Relaxed structures: Pm-3m NdHg(110) on Im-3m Ta(110)

3 cells of NdHg(110) on 8 of Ta(110), with [1-11] along [001]; the film is strained by +0.1% and +0.1% in the plane and +0.1% along its normal. The learned potential PET-MAD placed the film on the substrate, for up to three pairs of terminations. DFT then relaxed up to 6 Å on each side of the interface, with the rest of the substrate held and the rest of the film rigid, and the same atoms of each slab alone.

The interface (15 Hg, 15 Nd and 40 Ta atoms), relaxed in r2SCAN+rVV10:
70
Lattice="3.8036 5.3791 0 -7.6072 5.3791 0 0 0 38.4" pbc="T T F"
Ta -0.95 2.687 7.62
Ta -4.754 5.377 7.62
Ta -1.901 5.377 7.62
Ta 0.952 5.377 7.62
Ta -5.705 8.066 7.62
Ta -2.852 8.066 7.62
Ta 0.001 8.066 7.62
Ta -3.803 10.756 7.62
Ta -1.902 1.344 9.825
Ta 0.951 1.344 9.825
Ta -5.705 4.034 9.825
Ta -2.852 4.034 9.825
Ta 0 4.034 9.825
Ta 2.853 4.034 9.825
Ta -3.803 6.723 9.825
Ta -0.951 6.723 9.825
Ta 0 0 12.19
Ta -3.804 2.69 12.19
Ta -0.951 2.69 12.19
Ta 1.902 2.69 12.19
Ta -4.755 5.379 12.19
Ta -1.902 5.379 12.19
Ta 0.951 5.379 12.19
Ta -2.853 8.069 12.19
Ta 0.95 1.355 14.489
Ta -5.705 4.033 14.49
Ta -2.843 4.026 14.526
Ta 0 4.034 14.466
Ta 2.844 4.04 14.526
Ta -3.803 6.722 14.527
Ta -0.95 6.711 14.49
Ta 1.902 6.723 14.474
Ta -0.943 2.72 16.694
Ta 0.943 5.344 16.693
Ta -7.568 5.422 16.763
Ta -4.794 5.356 16.76
Ta -1.898 5.402 16.814
Ta -5.71 8.041 16.811
Ta -0.039 8.022 16.763
Ta -2.813 8.087 16.759
Hg -2.504 3.624 19.185
Hg 2.521 4.422 19.182
Hg -3.803 6.717 19.246
Nd 0.232 1.988 19.545
Nd -0.209 6.054 19.546
Nd -1.894 9.398 19.606
Nd -3.076 4.992 22.021
Nd -4.495 8.458 22.027
Nd -1.894 1.338 22.214
Hg 0.015 4.024 22.256
Hg -6.309 5.784 22.316
Hg -1.255 7.669 22.322
Nd 0.649 2.24 24.827
Hg -2.52 3.136 24.827
Nd -5.69 4.033 24.827
Hg 2.551 4.929 24.827
Nd -0.618 5.826 24.827
Hg -3.788 6.722 24.827
Nd -1.889 1.338 27.552
Nd -3.157 4.924 27.552
Nd -4.425 8.51 27.552
Hg 0.014 4.038 27.825
Hg -6.326 5.831 27.825
Hg -1.254 7.624 27.825
Hg -2.531 3.141 30.28
Hg 2.54 4.934 30.28
Hg -3.799 6.727 30.28
Nd 0.64 2.241 30.52
Nd -5.7 4.034 30.52
Nd -0.628 5.827 30.52

The strained slab of Pm-3m NdHg(110) alone (15 Hg and 15 Nd atoms), relaxed in r2SCAN+rVV10:
30
Lattice="3.8036 5.3791 0 -7.6072 5.3791 0 0 0 25.6" pbc="T T F"
Nd 0.712 2.228 7.492
Nd -5.626 4.022 7.492
Nd -0.554 5.816 7.493
Hg -2.456 3.126 7.583
Hg 2.615 4.918 7.583
Hg -3.724 6.712 7.582
Hg 0.079 4.022 10.05
Hg -6.26 5.814 10.051
Hg -1.187 7.612 10.051
Nd -1.823 1.332 10.16
Nd -3.089 4.92 10.16
Nd -4.359 8.503 10.16
Nd 0.714 2.229 12.785
Hg -2.456 3.126 12.785
Nd -5.626 4.022 12.785
Hg 2.616 4.919 12.785
Nd -0.554 5.815 12.785
Hg -3.724 6.712 12.785
Nd -1.825 1.328 15.509
Nd -3.093 4.914 15.509
Nd -4.361 8.5 15.509
Hg 0.078 4.027 15.783
Hg -6.261 5.821 15.783
Hg -1.19 7.614 15.783
Hg -2.467 3.13 18.238
Hg 2.605 4.923 18.238
Hg -3.735 6.716 18.238
Nd 0.704 2.23 18.477
Nd -5.635 4.023 18.477
Nd -0.564 5.817 18.477
